Relaxed structures from a DFT study of these cases:
- C on Si's site with added H near the interface of SiO2 on the polar faces of 4H-SiC
- C on Si's site near the interface of SiO2 on the polar faces of 4H-SiC

They can include metastable forms and reference structures, such as a clean host or a free molecule. Learned potentials proposed many of the starting structures, and made any amorphous part.

A periodic cell (C92H9O63Si119, charge -1), relaxed in r2SCAN:
283
Lattice="11.0972 0 0 -0.4268 11.089 0 -0.8096 0.6209 25.9901" pbc="T T T"
C 4.046 4.648 0.512
C 3.149 7.636 0.627
C 7.943 1.057 0.737
C 4.921 1.646 0.651
C 0.954 5.314 0.736
C 6.141 6.877 0.703
C 8.258 9.041 0.705
C 10.832 0.124 0.77
C 1.87 2.394 0.762
C 9.996 3.066 0.79
C 7.017 3.906 0.784
C 9.166 6.081 0.82
C 0.163 8.301 0.807
C 5.285 9.829 0.778
C 2.3 10.57 0.762
Si 3.611 2.91 1.241
Si 2.735 5.866 1.183
Si 5.724 5.145 1.307
Si 4.856 8.099 1.334
Si 7.014 10.339 1.272
Si 1.442 0.673 1.386
Si 6.583 2.192 1.361
Si 0.59 3.591 1.393
Si 8.72 4.334 1.403
Si -0.244 6.598 1.447
Si 7.836 7.336 1.363
Si 1.875 8.827 1.352
Si 9.964 9.51 1.389
Si 4.018 11.054 1.368
Si 9.613 1.38 1.505
C 2.73 5.857 3.135
C 6.583 2.172 3.244
C 3.607 2.911 3.164
C 5.714 5.13 3.203
C 7.853 7.338 3.239
C 4.85 8.087 3.208
C 1.881 8.812 3.238
C 7.015 10.336 3.181
C 4.017 11.05 3.241
C 1.451 0.679 3.261
C 9.583 1.405 3.338
C 0.604 3.62 3.267
C 8.721 4.376 3.272
C -0.244 6.584 3.297
C 9.978 9.531 3.266
Si 2.327 4.137 3.829
Si 4.431 6.358 3.832
Si 6.561 8.598 3.83
Si 6.154 0.45 3.867
Si 3.168 1.192 3.861
Si 0.195 1.906 3.928
Si 8.287 2.659 3.916
Si 5.296 3.406 3.852
Si 10.43 4.856 3.906
Si 7.426 5.616 3.88
Si 1.468 7.08 3.876
Si 9.557 7.814 3.914
Si 3.582 9.32 3.871
Si 0.597 10.036 3.889
Si 8.705 10.765 3.906
C 5.303 3.403 5.746
C 2.336 4.133 5.735
C 4.438 6.361 5.73
C 6.545 8.608 5.698
C 6.15 0.451 5.755
C 3.167 1.187 5.759
C 0.191 1.902 5.797
C 8.296 2.667 5.803
C 10.442 4.85 5.776
C 7.438 5.622 5.769
C 1.457 7.071 5.78
C 9.556 7.808 5.793
C 3.572 9.321 5.76
C 0.597 10.036 5.776
C 8.703 10.768 5.781
Si 1.468 0.67 6.408
Si 9.57 1.405 6.4
Si 6.581 2.17 6.391
Si 3.609 2.904 6.391
Si 0.64 3.628 6.393
Si 8.743 4.408 6.432
Si 5.726 5.134 6.373
Si 2.752 5.851 6.394
Si -0.264 6.562 6.433
Si 7.807 7.381 6.399
Si 4.857 8.094 6.375
Si 1.874 8.8 6.403
Si 9.985 9.533 6.411
Si 6.986 10.303 6.4
Si 4.019 11.042 6.392
C 5.736 5.141 8.247
C 7.633 7.551 8.173
C 1.474 0.659 8.295
C 9.586 1.384 8.266
C 6.606 2.196 8.268
C 3.626 2.891 8.288
C 0.679 3.597 8.265
C 8.879 4.425 8.335
C 2.77 5.832 8.284
C -0.272 6.443 8.337
C 4.801 8.097 8.264
C 1.839 8.771 8.287
C 9.982 9.524 8.285
C 6.979 10.362 8.285
C 4.016 11.039 8.287
H 8.724 6.524 8.551
Si 7.871 0.959 8.915
Si 4.9 1.673 8.938
Si 1.931 2.381 8.928
Si 10.083 3.083 8.868
Si 7.05 3.937 8.854
Si 4.056 4.615 8.918
Si 1.084 5.307 8.926
C 9.486 5.813 8.942
Si 6.123 6.894 8.859
Si 3.146 7.568 8.915
Si 0.123 8.24 8.915
Si 8.233 9.08 8.873
Si 5.291 9.8 8.909
Si 2.311 10.505 8.916
Si -0.67 11.244 8.909
C 9.263 6.01 10.506
C 10.087 3.054 10.728
C 7.005 3.851 10.7
C 7.888 0.925 10.828
C 1.93 2.387 10.837
C 4.059 4.598 10.828
C 1.094 5.306 10.832
C 6.16 6.828 10.761
C 3.189 7.556 10.824
C 0.187 8.268 10.801
C 8.298 9.053 10.771
C 5.311 9.78 10.819
C 2.33 10.507 10.806
C -0.656 11.252 10.803
C 4.894 1.644 10.869
Si 8.773 4.323 11.084
Si 7.925 7.262 11.241
Si 1.481 0.657 11.414
Si 6.619 2.164 11.448
Si 5.79 5.097 11.382
Si -0.233 6.513 11.371
Si 4.908 8.051 11.447
Si 1.893 8.78 11.418
Si 10.011 9.523 11.387
Si 7.027 10.272 11.424
Si 9.603 1.402 11.456
Si 3.619 2.892 11.5
Si 0.629 3.596 11.467
Si 2.787 5.828 11.46
Si 4.029 10.988 11.472
C 8.765 4.329 12.812
C 7.936 7.246 13.196
C 1.487 0.662 13.276
C 5.832 5.074 13.271
C -0.269 6.508 13.28
C 1.887 8.781 13.299
C 10.026 9.544 13.262
C 7.031 10.268 13.318
C 9.596 1.436 13.441
C 6.633 2.167 13.387
C 0.584 3.607 13.426
C 2.801 5.844 13.371
C 4.931 8.042 13.396
C 4.03 10.969 13.4
C 3.6 2.908 13.469
Si 7.658 5.434 13.767
Si 9.609 7.791 13.81
Si 8.37 2.873 13.874
Si 10.213 4.779 13.85
Si 4.571 6.29 13.922
Si 1.43 7.054 13.891
Si 6.688 8.498 13.907
Si 0.625 10.027 13.889
Si 8.738 10.759 13.926
Si 6.182 0.413 13.957
Si 3.176 1.134 13.964
Si 0.235 1.858 14.002
Si 5.365 3.405 13.963
Si 2.265 4.18 14.049
Si 3.571 9.202 14.026
C 8.731 4.405 15.138
H 1.254 7.121 15.339
O 9.549 7.908 15.449
O 7.01 8.509 15.55
O 0.68 10.194 15.542
O 6.067 0.415 15.579
O 2.971 1.013 15.6
O 5.523 3.616 15.601
O 4.801 6.159 15.56
O 8.736 10.488 15.561
O 0.437 1.642 15.67
O 2.017 4.458 15.674
O 3.341 8.93 15.653
Si 8.497 8.966 16.099
Si 1.544 0.529 16.222
H 8.705 4.45 16.224
Si 5.202 4.909 16.52
Si 6.228 0.729 17.136
H 10.404 1.704 17.095
Si 2.418 5.119 17.103
O 2.451 6.736 17.103
Si 3.088 8.232 17.106
O 7.45 1.77 17.313
O 3.902 4.566 17.425
O 4.89 1.432 17.746
O 6.294 5.275 17.653
O 8.757 8.919 17.671
O 4.546 8.165 17.794
O 1.241 11.495 17.827
O 6.091 10.389 17.863
O 10.015 1.499 17.96
O 2.099 9.09 18.066
O 1.519 4.571 18.337
Si 8.608 2.134 18.379
O 8.737 3.755 18.511
Si 5.589 9.051 18.635
O 8.964 6.459 18.691
Si 8.401 7.966 18.919
Si 1.492 10.315 18.936
O 6.789 8.047 19.042
Si 4.572 2.2 19.142
Si 5.898 5.023 19.244
O 3.012 2.595 19.293
O 5.513 3.464 19.402
Si 8.714 5.057 19.476
O 0.076 10.017 19.649
Si 1.897 3.695 19.661
H 4.846 5.912 19.728
O 8.152 1.447 19.776
O 4.874 9.542 19.987
O 7.242 5.213 20.132
O 0.544 2.982 20.2
O 9.063 8.575 20.248
O 2.522 10.654 20.164
O 4.985 1.151 20.292
O 9.813 4.85 20.637
Si 4.073 10.753 20.672
Si 10.093 9.685 20.804
O 2.437 4.649 20.889
Si 8.663 1.157 21.276
Si -0.507 3.586 21.294
O 9.239 10.969 21.297
O 9.533 2.456 21.724
O 1.039 6.691 21.755
O -0.236 9.022 22.067
O 7.345 0.934 22.211
Si 1.648 5.245 22.183
O 4.523 10.662 22.226
O 0.412 4.207 22.499
Si 0.185 7.636 22.759
Si 5.615 11.532 23.073
O 9.952 6.801 23.204
O 2.522 5.515 23.517
O 5.2 1.581 23.82
O 1.134 7.92 24.043
O 8.82 4.474 24.102
O 4.103 3.713 24.233
O 9.744 2.046 24.326
O 5.065 6.006 24.314
O 3.92 8.197 24.273
O 6.659 8.265 24.281
O 2.361 10.125 24.333
O 8.696 10.39 24.337
O 6.153 10.673 24.316
O -0.017 11.261 24.337
O 2.612 1.593 24.373
Si 9.574 5.891 24.482
Si 3.669 5.188 24.622
Si 4.066 2.215 24.759
Si 5.305 7.528 24.83
Si 2.424 8.572 24.773
Si 7.304 9.684 24.848
Si 1.483 11.332 24.913
Si 9.616 11.642 24.9
Si 8.78 3.139 25.056
O 7.421 2.168 25.327
O -0.109 5.685 25.292
O 8.528 6.777 25.357
H 0.978 3.026 25.657
H 6.242 4.515 25.68
H -0.669 8.873 25.702
H 4.44 10.462 25.676

A periodic cell (C92H9O63Si119, net moment 1 μB), relaxed in r2SCAN:
283
Lattice="11.0972 0 0 -0.4268 11.089 0 -0.8096 0.6209 25.9901" pbc="T T T"
C 4.048 4.647 0.509
C 3.152 7.635 0.626
C 7.946 1.055 0.737
C 4.922 1.645 0.65
C 0.957 5.312 0.731
C 6.143 6.876 0.701
C 8.261 9.04 0.703
C 10.835 0.124 0.768
C 1.873 2.393 0.76
C 9.998 3.064 0.788
C 7.019 3.904 0.782
C 9.169 6.08 0.816
C 0.167 8.3 0.805
C 5.288 9.828 0.779
C 2.303 10.569 0.76
Si 3.614 2.909 1.234
Si 2.738 5.865 1.174
Si 5.725 5.144 1.298
Si 4.859 8.097 1.329
Si 1.879 8.826 1.346
Si 7.017 10.337 1.266
Si 1.445 0.672 1.38
Si 6.585 2.19 1.355
Si 0.592 3.589 1.384
Si 8.723 4.331 1.394
Si -0.241 6.597 1.438
Si 7.838 7.334 1.354
Si 9.966 9.511 1.381
Si 4.019 11.054 1.362
Si 9.617 1.379 1.5
C 2.732 5.856 3.134
C 6.586 2.171 3.244
C 3.608 2.91 3.163
C 5.715 5.128 3.2
C 7.856 7.336 3.237
C 4.855 8.086 3.21
C 1.884 8.811 3.238
C 7.017 10.333 3.184
C 4.02 11.049 3.241
C 1.454 0.678 3.26
C 9.585 1.405 3.338
C 0.606 3.619 3.263
C 8.723 4.374 3.267
C -0.24 6.583 3.292
C 9.982 9.532 3.263
Si 5.297 3.403 3.845
Si 2.329 4.136 3.822
Si 4.432 6.356 3.825
Si 6.565 8.595 3.822
Si 6.156 0.449 3.861
Si 3.17 1.191 3.856
Si 0.198 1.905 3.922
Si 8.289 2.658 3.909
Si 10.434 4.855 3.894
Si 7.427 5.61 3.863
Si 1.471 7.079 3.869
Si 9.564 7.814 3.897
Si 3.585 9.32 3.865
Si 0.601 10.036 3.882
Si 8.709 10.765 3.899
C 5.305 3.401 5.745
C 2.338 4.132 5.734
C 4.438 6.359 5.729
C 6.549 8.605 5.709
C 6.153 0.449 5.755
C 3.17 1.185 5.758
C 0.193 1.902 5.795
C 8.298 2.672 5.805
C 10.443 4.85 5.77
C 7.436 5.621 5.76
C 1.454 7.071 5.782
C 9.558 7.811 5.785
C 3.575 9.319 5.76
C 0.601 10.036 5.775
C 8.707 10.77 5.78
Si 7.813 7.376 6.341
Si 1.471 0.672 6.404
Si 9.573 1.409 6.394
Si 6.583 2.169 6.387
Si 3.609 2.903 6.387
Si 0.642 3.627 6.385
Si 8.747 4.414 6.419
Si 5.722 5.129 6.364
Si 2.749 5.849 6.388
Si -0.268 6.559 6.418
Si 4.854 8.089 6.365
Si 1.876 8.8 6.398
Si 9.991 9.538 6.401
Si 6.991 10.307 6.39
Si 4.021 11.041 6.389
C 5.734 5.135 8.245
C 7.688 7.498 8.177
C 1.477 0.661 8.293
C 9.583 1.392 8.264
C 6.61 2.187 8.268
C 3.625 2.889 8.287
C 0.676 3.602 8.261
C 8.869 4.475 8.334
C 2.763 5.836 8.283
C -0.318 6.455 8.335
C 4.826 8.094 8.259
C 1.849 8.769 8.287
C 9.989 9.528 8.282
C 6.983 10.338 8.28
C 4.02 11.036 8.287
H 8.445 6.77 8.503
Si 7.874 0.951 8.918
Si 4.898 1.671 8.943
Si 1.93 2.384 8.929
Si 10.085 3.09 8.87
Si 7.041 3.929 8.862
Si 4.046 4.609 8.923
Si 1.077 5.306 8.929
Si 6.099 6.871 8.872
Si 3.155 7.566 8.918
Si 0.131 8.25 8.922
Si 8.256 9.107 8.885
Si 5.29 9.803 8.917
Si 2.313 10.508 8.919
Si -0.663 11.255 8.913
C 9.571 5.73 9.001
C 9.261 6.006 10.486
C 10.082 3.056 10.726
C 6.999 3.844 10.703
C 7.889 0.918 10.828
C 1.927 2.39 10.837
C 4.058 4.598 10.83
C 1.09 5.311 10.83
C 6.168 6.822 10.762
C 3.196 7.556 10.824
C 0.192 8.272 10.802
C 8.305 9.043 10.772
C 5.314 9.778 10.821
C 2.332 10.508 10.807
C -0.655 11.254 10.803
C 4.892 1.643 10.871
Si 8.761 4.312 11.091
Si 7.919 7.266 11.275
Si 1.483 0.659 11.418
Si 5.786 5.089 11.393
Si -0.226 6.522 11.38
Si 1.9 8.784 11.424
Si 10.019 9.527 11.396
Si 7.027 10.27 11.434
Si 9.603 1.401 11.462
Si 6.616 2.156 11.456
Si 3.617 2.89 11.508
Si 0.626 3.598 11.472
Si 2.787 5.829 11.465
Si 4.91 8.052 11.457
Si 4.028 10.988 11.48
C 8.764 4.337 12.815
C 7.937 7.246 13.204
C 1.488 0.663 13.276
C 5.831 5.074 13.274
C -0.271 6.512 13.279
C 1.889 8.782 13.3
C 10.027 9.546 13.265
C 7.033 10.267 13.32
C 9.596 1.438 13.441
C 6.634 2.167 13.389
C 0.582 3.609 13.424
C 2.8 5.845 13.371
C 4.933 8.041 13.397
C 4.031 10.968 13.403
C 3.599 2.909 13.472
Si 7.656 5.432 13.779
Si 9.612 7.795 13.82
Si 8.37 2.874 13.877
Si 10.214 4.78 13.855
Si 4.57 6.289 13.93
Si 1.431 7.056 13.896
Si 6.687 8.502 13.918
Si 0.628 10.03 13.894
Si 8.739 10.761 13.933
Si 6.182 0.413 13.966
Si 3.176 1.134 13.971
Si 0.237 1.858 14.006
Si 5.364 3.404 13.971
Si 3.571 9.202 14.035
Si 2.263 4.181 14.056
C 8.732 4.405 15.14
H 1.246 7.121 15.341
O 9.549 7.91 15.454
O 0.679 10.197 15.543
O 6.067 0.414 15.582
O 2.97 1.012 15.603
O 5.526 3.619 15.604
O 4.804 6.158 15.561
O 7.012 8.508 15.553
O 8.737 10.488 15.564
O 0.439 1.645 15.668
O 2.008 4.462 15.674
O 3.341 8.926 15.653
Si 8.497 8.967 16.112
Si 1.544 0.531 16.231
H 8.706 4.447 16.226
Si 5.2 4.909 16.529
Si 6.228 0.726 17.145
H 10.407 1.722 17.112
Si 2.41 5.119 17.108
O 2.446 6.736 17.095
Si 3.087 8.231 17.114
O 7.452 1.766 17.312
O 3.894 4.562 17.42
O 4.89 1.43 17.749
O 6.29 5.276 17.659
O 8.757 8.918 17.68
O 4.546 8.161 17.794
O 1.238 11.495 17.832
O 6.09 10.382 17.861
O 10.014 1.498 17.968
O 2.096 9.093 18.065
O 1.512 4.569 18.338
Si 8.605 2.135 18.385
O 8.732 3.756 18.508
Si 5.587 9.048 18.64
O 8.961 6.459 18.693
Si 8.398 7.963 18.929
Si 1.487 10.313 18.942
O 6.787 8.044 19.046
Si 4.568 2.198 19.145
O 3.008 2.594 19.288
Si 5.897 5.022 19.254
O 5.51 3.463 19.401
Si 8.714 5.056 19.479
O 0.069 10.012 19.646
Si 1.894 3.692 19.663
H 4.843 5.911 19.734
O 8.145 1.447 19.779
O 4.867 9.541 19.986
O 7.242 5.211 20.137
O 0.541 2.978 20.203
O 2.515 10.652 20.17
O 4.979 1.149 20.296
O 9.059 8.574 20.257
O 9.814 4.849 20.637
Si 4.067 10.75 20.675
Si 10.09 9.685 20.807
O 2.437 4.646 20.888
Si 8.661 1.157 21.277
Si -0.508 3.584 21.295
O 9.239 10.972 21.298
O 9.528 2.458 21.726
O 1.043 6.693 21.754
O -0.234 9.026 22.07
O 7.345 0.93 22.215
Si 1.647 5.245 22.18
O 4.521 10.657 22.229
O 0.41 4.208 22.5
Si 0.187 7.638 22.755
Si 5.614 11.527 23.071
O 9.955 6.802 23.202
O 2.522 5.515 23.515
O 5.203 1.576 23.824
O 1.134 7.92 24.045
O 8.818 4.475 24.103
O 4.108 3.712 24.233
O 9.747 2.046 24.324
O 5.069 6.004 24.315
O 3.923 8.196 24.272
O 6.665 8.26 24.281
O 2.367 10.126 24.334
O 8.698 10.388 24.337
O 6.151 10.669 24.318
O -0.015 11.257 24.337
O 2.611 1.596 24.374
Si 9.577 5.891 24.475
Si 3.67 5.187 24.614
Si 4.068 2.214 24.754
Si 5.308 7.527 24.824
Si 2.426 8.571 24.767
Si 7.305 9.683 24.841
Si 1.485 11.332 24.908
Si 9.618 11.641 24.893
Si 8.781 3.138 25.05
O 7.424 2.163 25.329
O -0.107 5.678 25.29
O 8.536 6.78 25.357
H 0.981 3.025 25.654
H 6.241 4.512 25.677
H -0.664 8.874 25.699
H 4.443 10.461 25.677

A periodic cell (C92H9O63Si119, charge +1), relaxed in r2SCAN:
283
Lattice="11.0972 0 0 -0.4268 11.089 0 -0.8096 0.6209 25.9901" pbc="T T T"
C 4.054 4.624 0.501
C 4.93 1.623 0.648
C 3.169 7.615 0.629
C 7.959 1.028 0.737
C 0.969 5.29 0.722
C 6.154 6.852 0.698
C 8.274 9.016 0.7
C 10.848 0.101 0.761
C 1.883 2.37 0.755
C 10.012 3.038 0.778
C 7.029 3.876 0.771
C 9.181 6.055 0.807
C 0.182 8.279 0.803
C 5.302 9.804 0.786
C 2.316 10.547 0.76
Si 3.622 2.887 1.225
Si 2.749 5.843 1.165
Si 6.594 2.163 1.344
Si 5.731 5.117 1.28
Si 7.851 7.309 1.341
Si 4.877 8.074 1.331
Si 1.894 8.806 1.342
Si 7.032 10.307 1.267
Si 1.457 0.649 1.373
Si 0.603 3.567 1.373
Si 8.737 4.303 1.373
Si -0.228 6.574 1.426
Si 9.98 9.489 1.369
Si 4.031 11.031 1.359
Si 9.631 1.355 1.489
C 2.743 5.835 3.13
C 6.595 2.139 3.239
C 3.615 2.886 3.159
C 8.736 4.341 3.247
C 5.719 5.097 3.183
C 7.875 7.302 3.232
C 4.88 8.061 3.225
C 1.902 8.791 3.24
C 7.033 10.295 3.2
C 4.034 11.023 3.244
C 1.466 0.657 3.259
C 9.599 1.38 3.331
C 0.616 3.599 3.257
C -0.227 6.561 3.285
C 9.998 9.512 3.258
Si 3.183 1.168 3.85
Si 5.304 3.373 3.832
Si 2.337 4.115 3.814
Si 7.432 5.567 3.821
Si 4.442 6.329 3.817
Si 6.596 8.551 3.84
Si 6.17 0.416 3.859
Si 0.209 1.887 3.913
Si 8.299 2.629 3.889
Si 10.441 4.833 3.879
Si 1.484 7.059 3.858
Si 9.581 7.794 3.876
Si 3.605 9.294 3.866
Si 0.617 10.017 3.875
Si 8.725 10.744 3.891
C 5.307 3.367 5.738
C 2.34 4.118 5.731
C 7.429 5.547 5.705
C 4.445 6.334 5.728
C 6.174 0.403 5.761
C 3.185 1.163 5.758
C 0.202 1.892 5.792
C 8.3 2.638 5.788
C 10.438 4.839 5.761
C 1.465 7.059 5.773
C 9.578 7.8 5.769
C 6.61 8.531 5.773
C 3.606 9.29 5.769
C 0.617 10.022 5.778
C 8.724 10.758 5.78
Si 5.717 5.095 6.345
Si 7.882 7.232 6.308
Si 1.483 0.666 6.396
Si 9.582 1.403 6.385
Si 6.587 2.136 6.372
Si 3.609 2.885 6.381
Si 0.64 3.624 6.374
Si 8.737 4.372 6.386
Si 2.749 5.837 6.381
Si -0.256 6.556 6.396
Si 4.886 8.053 6.373
Si 1.898 8.784 6.392
Si 10.004 9.537 6.383
Si 7.025 10.267 6.385
Si 4.035 11.016 6.39
C 5.718 5.119 8.234
C 8.012 6.997 8.224
H 8.604 7.937 8.243
C 1.494 0.684 8.29
C 9.576 1.434 8.263
C 6.592 2.16 8.258
C 3.618 2.893 8.283
C 0.652 3.631 8.254
C 8.784 4.506 8.299
C 2.727 5.851 8.28
C -0.411 6.523 8.304
C 4.923 8.062 8.27
C 1.881 8.775 8.285
C 10.022 9.588 8.286
C 7.007 10.306 8.291
C 4.036 11.02 8.291
Si 7.005 3.905 8.847
C 9.17 6.032 8.818
Si -0.208 0.243 8.921
Si 7.875 0.981 8.93
Si 4.883 1.666 8.947
Si 1.92 2.416 8.93
Si 10.053 3.155 8.863
Si 4.017 4.616 8.92
Si 1.006 5.348 8.918
Si 6.186 6.806 8.902
Si 3.189 7.561 8.923
Si 0.151 8.279 8.921
Si 5.301 9.789 8.94
Si 2.324 10.519 8.924
Si 8.364 9.375 9.052
C 9.154 6.098 10.452
C 10.059 3.102 10.717
C 6.975 3.859 10.69
C 7.878 0.945 10.835
C 1.912 2.423 10.835
C 4.038 4.623 10.825
C 1.053 5.348 10.817
C 6.166 6.843 10.778
C 3.192 7.577 10.824
C 0.184 8.308 10.796
C 8.302 9.09 10.834
C 5.31 9.797 10.837
C 2.324 10.533 10.809
C -0.661 11.296 10.808
C 4.878 1.661 10.872
Si 8.732 4.37 11.059
Si -0.276 6.558 11.34
Si 7.896 7.289 11.321
Si 1.481 0.694 11.427
Si 5.768 5.103 11.398
Si 1.896 8.809 11.428
Si 10.043 9.571 11.432
Si 9.592 1.446 11.471
Si 6.597 2.184 11.462
Si 3.603 2.916 11.512
Si 0.606 3.633 11.469
Si 2.762 5.853 11.462
Si 4.898 8.07 11.473
Si 6.999 10.317 11.479
Si 4.016 11.012 11.493
C 8.745 4.387 12.789
C -0.3 6.548 13.249
C 7.916 7.288 13.227
C 1.479 0.695 13.279
C 5.815 5.101 13.272
C 1.876 8.81 13.299
C 10.022 9.583 13.283
C 7.019 10.302 13.346
C 9.584 1.475 13.441
C 6.62 2.199 13.387
C 0.565 3.643 13.415
C 2.78 5.872 13.364
C 4.921 8.067 13.405
C 4.019 10.996 13.409
C 3.585 2.937 13.471
Si 10.195 4.817 13.836
Si 7.638 5.464 13.779
Si 9.598 7.828 13.831
Si 8.357 2.916 13.862
Si 4.551 6.314 13.935
Si 1.406 7.081 13.882
Si 6.668 8.535 13.947
Si 0.626 10.063 13.908
Si 6.165 0.45 13.983
Si 3.165 1.165 13.98
Si 0.228 1.893 14.011
Si 5.349 3.433 13.977
Si 3.557 9.228 14.045
Si 8.729 10.8 13.952
Si 2.246 4.21 14.057
C 8.717 4.438 15.122
H 1.204 7.134 15.327
O 9.54 7.942 15.461
O 0.676 10.23 15.55
O 6.048 0.452 15.592
O 2.96 1.045 15.609
O 5.517 3.646 15.604
O 4.793 6.179 15.56
O 7.002 8.544 15.573
O 8.732 10.519 15.576
O 0.433 1.677 15.667
O 1.989 4.488 15.669
O 3.324 8.948 15.655
Si 8.492 8.999 16.132
Si 1.535 0.564 16.245
H 8.693 4.47 16.208
Si 5.186 4.933 16.537
H 10.407 1.774 17.128
Si 2.391 5.143 17.11
O 2.427 6.76 17.082
Si 3.074 8.252 17.121
Si 6.222 0.75 17.16
O 7.45 1.785 17.316
O 3.875 4.585 17.415
O 6.276 5.299 17.664
O 8.758 8.944 17.695
O 1.653 0.431 17.842
O 4.884 1.449 17.762
O 4.538 8.178 17.788
O 6.086 10.396 17.853
O 10.009 1.522 17.972
O 2.088 9.119 18.067
O 1.495 4.588 18.335
Si 8.6 2.155 18.394
O 8.722 3.778 18.511
Si 5.579 9.066 18.637
O 8.954 6.48 18.696
Si 8.391 7.983 18.941
O 6.779 8.063 19.042
Si 1.477 10.334 18.953
Si 4.557 2.22 19.158
O 2.994 2.609 19.279
Si 5.887 5.046 19.263
O 5.494 3.488 19.408
Si 8.707 5.077 19.484
Si 1.881 3.706 19.659
H 4.834 5.938 19.738
O 0.061 10.022 19.652
O 8.142 1.458 19.783
O 4.854 9.565 19.977
O 7.234 5.234 20.141
O 0.529 2.994 20.199
O 2.505 10.672 20.178
O 4.965 1.172 20.311
O 9.046 8.592 20.272
O 9.807 4.868 20.641
Si 4.059 10.769 20.679
Si 10.087 9.697 20.818
O 2.433 4.657 20.88
Si 8.662 1.17 21.282
Si -0.516 3.602 21.295
O 9.246 10.99 21.311
O 9.519 2.478 21.729
O 1.052 6.706 21.754
O -0.237 9.031 22.078
O 7.349 0.931 22.222
Si 1.648 5.253 22.174
O 4.521 10.659 22.229
O 0.408 4.223 22.498
Si 0.19 7.641 22.756
Si 5.622 11.517 23.072
O 9.964 6.793 23.2
O 2.529 5.516 23.509
O 5.219 1.562 23.84
O 8.829 4.454 24.101
O 1.133 7.917 24.054
O 4.099 3.692 24.226
O 9.765 2.022 24.314
O 5.081 5.977 24.316
O 3.932 8.169 24.27
O 6.677 8.235 24.28
O 2.394 10.109 24.34
O 8.708 10.363 24.334
O 6.157 10.645 24.313
O -0.001 11.223 24.336
O 2.615 1.576 24.373
Si 9.591 5.871 24.465
Si 3.674 5.17 24.601
Si 4.07 2.196 24.75
Si 5.319 7.503 24.816
Si 2.438 8.552 24.764
Si 7.314 9.661 24.832
Si 1.498 11.308 24.903
Si 9.631 11.615 24.882
Si 8.797 3.111 25.038
O 7.446 2.126 25.329
O -0.094 5.652 25.284
O 8.554 6.763 25.351
H 0.992 3 25.649
H 6.246 4.479 25.666
H -0.644 8.855 25.697
H 4.462 10.436 25.683
